Relaxed crystal structures

Sc2Hf3 (Cmcm), relaxed in r2SCAN:
{"group": "Cmcm", "cell": {"a": 16.374, "b": 5.578, "c": 5.067}, "sites": [["Hf", "4c", 0, 0.3378, 0.25], ["Hf", "8g", 0.0948, 0.8348, 0.25], ["Sc", "8g", 0.1961, 0.3228, 0.25]]}

Sc2Hf3 (Cmcm), relaxed in PBEsol:
{"group": "Cmcm", "cell": {"a": 16.089, "b": 5.507, "c": 5.015}, "sites": [["Hf", "4c", 0, 0.3374, 0.25], ["Hf", "8g", 0.0953, 0.8359, 0.25], ["Sc", "8g", 0.1964, 0.3251, 0.25]]}

Y2Hf3 (Cmcm), relaxed in r2SCAN:
{"group": "Cmcm", "cell": {"a": 19.006, "b": 5.476, "c": 5.179}, "sites": [["Hf", "4c", 0, 0.3345, 0.25], ["Hf", "8g", 0.0783, 0.8256, 0.25], ["Y", "8g", 0.1808, 0.2741, 0.25]]}

La2Hf3 (Cmcm), relaxed in r2SCAN:
{"group": "Cmcm", "cell": {"a": 19.942, "b": 5.537, "c": 5.224}, "sites": [["Hf", "4c", 0, 0.3378, 0.25], ["Hf", "8g", 0.0739, 0.834, 0.25], ["La", "8g", 0.1773, 0.2783, 0.25]]}

Lu2Hf3 (Cmcm), relaxed in r2SCAN:
{"group": "Cmcm", "cell": {"a": 16.907, "b": 5.658, "c": 5.149}, "sites": [["Hf", "4c", 0, 0.34, 0.25], ["Hf", "8g", 0.0903, 0.8374, 0.25], ["Lu", "8g", 0.1922, 0.3172, 0.25]]}

Gd2Hf3 (Cmcm), relaxed in r2SCAN:
{"group": "Cmcm", "cell": {"a": 18.676, "b": 5.565, "c": 5.144}, "sites": [["Hf", "4c", 0, 0.3394, 0.25], ["Hf", "8g", 0.0792, 0.8321, 0.25], ["Gd", "8g", 0.1849, 0.2825, 0.25]]}

Y2Hf3 (Pbcm), relaxed in r2SCAN:
{"group": "Pbcm", "cell": {"a": 38.466, "b": 5.492, "c": 5.104}, "sites": [["Hf", "4d", 0.0207, 0.5823, 0.25], ["Hf", "4d", 0.0622, 0.082, 0.25], ["Hf", "4d", 0.104, 0.5816, 0.25], ["Hf", "4d", 0.1456, 0.0811, 0.25], ["Hf", "4d", 0.187, 0.5853, 0.25], ["Hf", "4d", 0.2255, 0.0783, 0.25], ["Y", "4d", 0.277, 0.5229, 0.25], ["Y", "4d", 0.3432, -0.0001, 0.25], ["Y", "4d", 0.4058, 0.5008, 0.25], ["Y", "4d", 0.4676, -0.0001, 0.25]]}

Th2Hf3 (Cmcm), relaxed in r2SCAN:
{"group": "Cmcm", "cell": {"a": 19.244, "b": 5.408, "c": 5.138}, "sites": [["Hf", "4c", 0, 0.3259, 0.25], ["Hf", "8g", 0.0789, 0.8193, 0.25], ["Th", "8g", 0.189, 0.2545, 0.25]]}

Th2Hf3 (Pbcm), relaxed in r2SCAN:
{"group": "Pbcm", "cell": {"a": 38.866, "b": 5.399, "c": 5.055}, "sites": [["Hf", "4d", 0.0208, 0.5784, 0.25], ["Hf", "4d", 0.0625, 0.0786, 0.25], ["Hf", "4d", 0.1039, 0.5789, 0.25], ["Hf", "4d", 0.1452, 0.0775, 0.25], ["Hf", "4d", 0.1864, 0.5783, 0.25], ["Hf", "4d", 0.2266, 0.0722, 0.25], ["Th", "4d", 0.2813, 0.5084, 0.25], ["Th", "4d", 0.3433, 0.0018, 0.25], ["Th", "4d", 0.4058, 0.4995, 0.25], ["Th", "4d", 0.4686, -0.0002, 0.25]]}

Lu2Hf3 (Cmme), relaxed in r2SCAN:
{"group": "Cmme", "cell": {"a": 5.099, "b": 18.35, "c": 5.441}, "sites": [["Lu", "8m", 0, 0.0646, 0.2282], ["Hf", "4g", 0, 0.25, 0.1668], ["Hf", "8m", 0, 0.168, 0.6771]]}

Lu2Hf3 (P21/m), relaxed in r2SCAN:
{"group": "P2_1/m", "cell": {"a": 5.779, "b": 5.132, "c": 8.697, "beta": 108.77}, "sites": [["Lu", "2e", 0.063, 0.25, 0.3138], ["Lu", "2e", 0.8572, 0.25, 0.8947], ["Hf", "2e", 0.2862, 0.25, 0.7048], ["Hf", "2e", 0.4781, 0.25, 0.0972], ["Hf", "2e", 0.6495, 0.25, 0.4879]]}

Lu2Hf3 (P2/m), relaxed in r2SCAN:
{"group": "P2/m", "cell": {"a": 5.55, "b": 3.305, "c": 54.046, "beta": 90.5}, "sites": [["Hf", "2m", 0.1725, 0, 0.023], ["Hf", "2n", 0.6724, 0.5, 0.0231], ["Hf", "2m", 0.8358, 0, 0.0692], ["Hf", "2n", 0.3356, 0.5, 0.0692], ["Hf", "2m", 0.1803, 0, 0.1152], ["Hf", "2n", 0.6804, 0.5, 0.1154], ["Hf", "2m", 0.8427, 0, 0.1616], ["Hf", "2n", 0.3429, 0.5, 0.1613], ["Hf", "2m", 0.1857, 0, 0.2072], ["Hf", "2n", 0.69, 0.5, 0.2083], ["Hf", "2m", 0.842, 0, 0.2545], ["Hf", "2n", 0.3536, 0.5, 0.2521], ["Lu", "2m", 0.2015, 0, 0.2983], ["Lu", "2n", 0.7065, 0.5, 0.3086], ["Lu", "2n", 0.2416, 0.5, 0.3505], ["Lu", "2m", 0.7418, 0, 0.368], ["Lu", "2m", 0.2421, 0, 0.4053], ["Lu", "2n", 0.7444, 0.5, 0.4252], ["Lu", "2n", 0.247, 0.5, 0.4615], ["Lu", "2m", 0.7482, 0, 0.4819]]}
